Relaxed structures: Ni3Sb with Ag on 4 of 18 Ni sites and Zn on 1 of 6 Sb sites

The cell and atoms relaxed within their starting symmetry. The learned potential PET-MAD chose the sites of any additives.

The crystal (Ag4Ni14Sb5Zn), relaxed in r2SCAN:
24
Lattice="6.0557 0.087 -0.0181 2.9569 6.6622 0.4369 0.3019 2.1776 8.3499" pbc="T T T"
Sb 5.317 3.009 0.966
Ag 2.087 3.339 1.001
Ni 0.96 0.87 1.397
Ni 3.608 1.226 1.444
Ag 5.591 5.466 2.284
Zn 8.365 5.687 2.36
Ni 3.718 3.546 3.107
Ag 5.444 1.509 3.391
Ni 7.2 3.669 3.483
Sb 2.372 1.364 3.623
Ni 3.819 5.954 4.222
Ni 7.048 5.983 4.561
Sb 5.31 4.116 5.129
Ni 2.617 4.088 5.326
Ni 3.97 1.899 5.549
Ni 0.942 2.154 5.691
Ni 5.255 6.608 6.24
Sb 2.586 6.558 6.477
Ni 6.884 4.735 7.062
Ni 4.099 4.708 7.364
Sb 2.55 2.708 7.606
Ag 5.482 2.455 7.903
Ni 6.715 7.116 8.049
Ni 4.221 7.208 8.466
